Relaxed structures: Fm-3m CaF2(111) on R-3m RbPrSe2(0001)

8 cells of CaF2(111) on 6 of RbPrSe2(0001), with [10-1] along [1-100]; the film is strained by −1.2% and −1.2% in the plane and +1.3% along its normal. The learned potential PET-MAD placed the film on the substrate, for up to three pairs of terminations. DFT then relaxed up to 6 Å on each side of the interface, with the rest of the substrate held and the rest of the film rigid, and the same atoms of each slab alone.

The interface (48 Ca, 96 F, 18 Pr, 18 Rb and 36 Se atoms), relaxed in r2SCAN+rVV10:
216
Lattice="-6.5667 -3.7913 0 6.5667 -11.3739 0 0 0 57.6" pbc="T T F"
Rb 2.159 -11.393 7.103
Rb -0.03 -7.602 7.103
Rb -2.218 -3.811 7.103
Se 4.372 -12.639 9.127
Se 2.183 -8.848 9.127
Se -0.006 -5.057 9.127
Se -0.003 -12.639 9.162
Se -2.192 -8.848 9.162
Se -4.381 -5.056 9.162
Pr 2.167 -13.912 10.792
Pr -0.022 -10.121 10.792
Pr 4.394 -10.101 10.761
Pr -2.21 -6.33 10.792
Pr 2.205 -6.309 10.761
Pr 0.016 -2.518 10.761
Se 2.189 -11.374 12.419
Se 0 -7.583 12.419
Se 4.378 -7.583 12.419
Se -2.189 -3.791 12.419
Se 2.189 -3.791 12.419
Se 0 0 12.419
Rb 0 -12.638 14.758
Rb -2.189 -8.846 14.758
Rb 2.189 -8.846 14.758
Rb -4.378 -5.055 14.758
Rb 0 -5.055 14.758
Rb -2.189 -1.264 14.758
Se 0 -10.11 17.096
Se 4.378 -10.11 17.096
Se -2.189 -6.319 17.096
Se 2.189 -6.319 17.096
Se -4.378 -2.527 17.096
Se 0 -2.527 17.096
Pr 2.189 -11.374 18.719
Pr 0 -7.583 18.719
Pr 4.378 -7.583 18.719
Pr -2.189 -3.791 18.719
Pr 2.189 -3.791 18.719
Pr 0 0 18.719
Se 0 -12.638 20.342
Se -2.189 -8.846 20.342
Se 2.189 -8.846 20.342
Se -4.378 -5.055 20.342
Se 0 -5.055 20.342
Se -2.189 -1.264 20.342
Rb 0 -10.11 22.68
Rb 4.378 -10.11 22.68
Rb -2.189 -6.319 22.68
Rb 2.189 -6.319 22.68
Rb -4.378 -2.527 22.68
Rb 0 -2.527 22.68
Se 0.007 -15.152 25.023
Se -2.172 -11.369 25.017
Se 2.172 -11.382 25.03
Se -4.365 -7.569 25.007
Se -0.009 -7.588 25.014
Se -2.207 -3.792 25.019
Pr 4.397 -12.625 26.635
Pr -2.208 -8.852 26.645
Pr 2.211 -8.83 26.625
Pr 0.021 -5.036 26.612
Pr -0.025 -12.65 26.668
Pr -4.403 -5.066 26.656
Se 2.199 -6.304 28.24
Se -0.008 -10.095 28.275
Se 4.374 -10.105 28.274
Se -2.189 -6.317 28.256
Se -4.377 -2.536 28.278
Se 0.003 -2.529 28.258
Rb 2.167 -11.373 30.243
Rb 0.034 -7.531 30.228
Rb -2.167 -3.812 30.26
F 3.141 -10.595 32.925
F -0.088 -8.649 32.914
F -0.163 -4.896 32.9
F -3.357 -2.981 32.913
F -0.057 -12.447 32.957
F -3.368 -6.753 32.98
F 3.156 -6.789 32.986
F -0.119 -1.106 33.004
Ca -1.206 -10.575 33.716
Ca 5.378 -10.567 33.702
Ca -4.497 -4.891 33.743
Ca 2.083 -4.879 33.702
Ca 2.081 -12.476 33.821
Ca 2.093 -8.665 33.785
Ca -1.222 -6.766 33.813
Ca -1.188 -2.974 33.81
F 4.283 -8.694 34.545
F 1.003 -14.366 34.566
F 4.26 -12.456 34.581
F 0.985 -10.552 34.575
F -2.285 -8.679 34.554
F 0.968 -6.764 34.568
F -2.302 -4.858 34.591
F 0.991 -3.014 34.564
F 2.076 -12.463 36.133
F -1.206 -10.575 36.093
F 5.373 -10.569 36.095
F 2.089 -8.664 36.113
F -1.21 -6.775 36.129
F -4.492 -4.89 36.107
F 2.09 -4.886 36.096
F -1.196 -2.977 36.131
Ca 0.982 -14.367 36.917
Ca 4.276 -12.454 36.924
Ca 0.98 -10.563 36.919
Ca -2.3 -8.682 36.909
Ca 4.279 -8.675 36.907
Ca 0.992 -6.77 36.916
Ca -2.304 -4.878 36.928
Ca 0.997 -2.993 36.916
F -0.109 -12.464 37.719
F 3.177 -10.563 37.715
F -0.108 -8.673 37.714
F -3.391 -6.781 37.721
F 3.179 -6.779 37.719
F -0.105 -4.881 37.718
F -3.393 -2.985 37.718
F -0.105 -1.09 37.723
F 0.988 -14.359 39.277
F 4.271 -12.464 39.277
F 0.988 -10.568 39.277
F -2.296 -8.672 39.277
F 4.271 -8.672 39.277
F 0.988 -6.777 39.277
F -2.296 -4.881 39.277
F 0.988 -2.986 39.277
Ca -0.107 -12.464 40.082
Ca 3.177 -10.568 40.082
Ca -0.107 -8.672 40.082
Ca -3.39 -6.777 40.082
Ca 3.176 -6.777 40.082
Ca -0.107 -4.881 40.082
Ca -3.39 -2.986 40.082
Ca -0.107 -1.09 40.082
F 2.081 -12.466 40.886
F -1.202 -10.57 40.886
F 5.365 -10.57 40.886
F 2.081 -8.674 40.886
F -1.202 -6.779 40.886
F -4.485 -4.883 40.886
F 2.081 -4.883 40.886
F -1.202 -2.987 40.886
F -0.107 -12.464 42.452
F 3.177 -10.568 42.452
F -0.107 -8.673 42.452
F -3.39 -6.777 42.452
F 3.176 -6.777 42.452
F -0.107 -4.881 42.452
F -3.39 -2.986 42.452
F -0.107 -1.09 42.452
Ca 2.082 -12.464 43.257
Ca -1.201 -10.568 43.257
Ca 5.365 -10.568 43.257
Ca 2.082 -8.672 43.257
Ca -1.201 -6.777 43.257
Ca -4.485 -4.881 43.257
Ca 2.082 -4.881 43.257
Ca -1.201 -2.986 43.257
F 0.987 -14.361 44.061
F 4.27 -12.466 44.061
F 0.987 -10.57 44.061
F -2.296 -8.674 44.061
F 4.27 -8.674 44.061
F 0.987 -6.779 44.061
F -2.296 -4.883 44.061
F 0.987 -2.987 44.061
F 2.082 -12.467 45.629
F -1.202 -10.571 45.629
F 5.365 -10.571 45.629
F 2.082 -8.675 45.629
F -1.202 -6.78 45.629
F -4.485 -4.884 45.629
F 2.082 -4.884 45.629
F -1.202 -2.989 45.629
Ca 0.984 -14.361 46.439
Ca 4.267 -12.466 46.439
Ca 0.984 -10.57 46.439
Ca -2.299 -8.674 46.439
Ca 4.267 -8.674 46.439
Ca 0.984 -6.779 46.439
Ca -2.299 -4.883 46.439
Ca 0.984 -2.987 46.439
F -0.108 -12.468 47.242
F 3.175 -10.572 47.242
F -0.108 -8.676 47.242
F -3.391 -6.781 47.242
F 3.175 -6.781 47.242
F -0.108 -4.885 47.242
F -3.391 -2.989 47.242
F -0.108 -1.094 47.242
F 0.991 -14.363 48.784
F 4.274 -12.468 48.784
F 0.991 -10.572 48.784
F -2.292 -8.676 48.784
F 4.274 -8.676 48.784
F 0.991 -6.781 48.784
F -2.292 -4.885 48.784
F 0.991 -2.989 48.784
Ca -0.105 -12.469 49.595
Ca 3.178 -10.574 49.595
Ca -0.105 -8.678 49.595
Ca -3.389 -6.782 49.595
Ca 3.178 -6.782 49.595
Ca -0.105 -4.887 49.595
Ca -3.389 -2.991 49.595
Ca -0.105 -1.095 49.595
F 2.085 -12.468 50.428
F -1.199 -10.573 50.428
F 5.368 -10.573 50.428
F 2.085 -8.677 50.428
F -1.199 -6.781 50.428
F -4.482 -4.886 50.428
F 2.085 -4.886 50.428
F -1.199 -2.99 50.428

The strained slab of Fm-3m CaF2(111) alone (48 Ca and 96 F atoms), relaxed in r2SCAN+rVV10:
144
Lattice="-6.5667 -3.7913 0 6.5667 -11.3739 0 0 0 30.72" pbc="T T F"
F -0.108 -12.461 6.627
F 3.175 -10.565 6.627
F -0.108 -8.669 6.627
F -3.392 -6.773 6.627
F 3.175 -6.774 6.626
F -0.109 -4.878 6.626
F -3.392 -2.983 6.627
F -0.108 -1.087 6.627
Ca 2.08 -12.461 7.446
Ca -1.203 -10.565 7.446
Ca 5.364 -10.566 7.446
Ca 2.081 -8.669 7.447
Ca -1.203 -6.774 7.446
Ca -4.486 -4.878 7.446
Ca 2.08 -4.878 7.445
Ca -1.203 -2.983 7.446
F 0.986 -14.357 8.254
F 4.269 -12.461 8.254
F 0.985 -10.566 8.254
F -2.298 -8.67 8.254
F 4.269 -8.669 8.254
F 0.986 -6.774 8.254
F -2.297 -4.878 8.254
F 0.986 -2.983 8.254
F 2.08 -12.461 9.796
F -1.204 -10.565 9.796
F 5.363 -10.565 9.796
F 2.08 -8.67 9.795
F -1.204 -6.775 9.796
F -4.487 -4.879 9.796
F 2.08 -4.878 9.796
F -1.203 -2.983 9.796
Ca 0.985 -14.357 10.603
Ca 4.269 -12.461 10.603
Ca 0.985 -10.566 10.603
Ca -2.298 -8.67 10.602
Ca 4.269 -8.67 10.603
Ca 0.985 -6.774 10.603
Ca -2.298 -4.879 10.603
Ca 0.985 -2.983 10.602
F -0.11 -12.461 11.405
F 3.174 -10.566 11.406
F -0.109 -8.67 11.406
F -3.393 -6.774 11.406
F 3.174 -6.775 11.406
F -0.11 -4.879 11.405
F -3.393 -2.983 11.405
F -0.11 -1.087 11.406
F 0.984 -14.357 12.967
F 4.268 -12.462 12.967
F 0.984 -10.566 12.967
F -2.299 -8.671 12.967
F 4.268 -8.671 12.967
F 0.984 -6.775 12.967
F -2.299 -4.879 12.967
F 0.984 -2.984 12.967
Ca -0.11 -12.462 13.772
Ca 3.173 -10.566 13.772
Ca -0.11 -8.671 13.772
Ca -3.394 -6.775 13.772
Ca 3.173 -6.775 13.772
Ca -0.11 -4.879 13.772
Ca -3.394 -2.984 13.772
Ca -0.11 -1.088 13.772
F 2.078 -12.464 14.576
F -1.205 -10.568 14.576
F 5.361 -10.568 14.576
F 2.078 -8.672 14.576
F -1.205 -6.777 14.576
F -4.489 -4.881 14.576
F 2.078 -4.881 14.576
F -1.205 -2.986 14.576
F -0.11 -12.462 16.142
F 3.173 -10.566 16.142
F -0.11 -8.671 16.142
F -3.394 -6.775 16.142
F 3.173 -6.775 16.142
F -0.11 -4.879 16.142
F -3.394 -2.984 16.142
F -0.11 -1.088 16.142
Ca 2.079 -12.462 16.947
Ca -1.205 -10.566 16.947
Ca 5.362 -10.566 16.947
Ca 2.079 -8.671 16.947
Ca -1.205 -6.775 16.947
Ca -4.488 -4.879 16.947
Ca 2.079 -4.879 16.947
Ca -1.205 -2.984 16.947
F 0.984 -14.359 17.751
F 4.267 -12.464 17.751
F 0.983 -10.568 17.751
F -2.3 -8.672 17.751
F 4.267 -8.672 17.751
F 0.983 -6.777 17.751
F -2.3 -4.881 17.751
F 0.984 -2.986 17.751
F 2.078 -12.465 19.319
F -1.205 -10.569 19.319
F 5.362 -10.569 19.319
F 2.078 -8.674 19.319
F -1.205 -6.778 19.319
F -4.488 -4.882 19.319
F 2.078 -4.882 19.319
F -1.205 -2.987 19.319
Ca 0.981 -14.359 20.129
Ca 4.264 -12.464 20.129
Ca 0.981 -10.568 20.129
Ca -2.303 -8.672 20.129
Ca 4.264 -8.672 20.129
Ca 0.981 -6.777 20.129
Ca -2.303 -4.881 20.129
Ca 0.981 -2.986 20.129
F -0.111 -12.466 20.932
F 3.172 -10.57 20.932
F -0.111 -8.675 20.932
F -3.395 -6.779 20.932
F 3.172 -6.779 20.932
F -0.111 -4.883 20.932
F -3.395 -2.987 20.932
F -0.111 -1.092 20.932
F 0.988 -14.361 22.474
F 4.271 -12.466 22.474
F 0.988 -10.57 22.474
F -2.296 -8.675 22.474
F 4.271 -8.675 22.474
F 0.988 -6.779 22.474
F -2.296 -4.883 22.474
F 0.988 -2.987 22.474
Ca -0.109 -12.467 23.285
Ca 3.175 -10.572 23.285
Ca -0.108 -8.676 23.285
Ca -3.392 -6.78 23.285
Ca 3.175 -6.78 23.285
Ca -0.108 -4.885 23.285
Ca -3.392 -2.989 23.285
Ca -0.109 -1.093 23.285
F 2.081 -12.466 24.118
F -1.202 -10.571 24.118
F 5.365 -10.571 24.118
F 2.081 -8.675 24.118
F -1.202 -6.779 24.118
F -4.485 -4.884 24.118
F 2.081 -4.884 24.118
F -1.202 -2.988 24.118
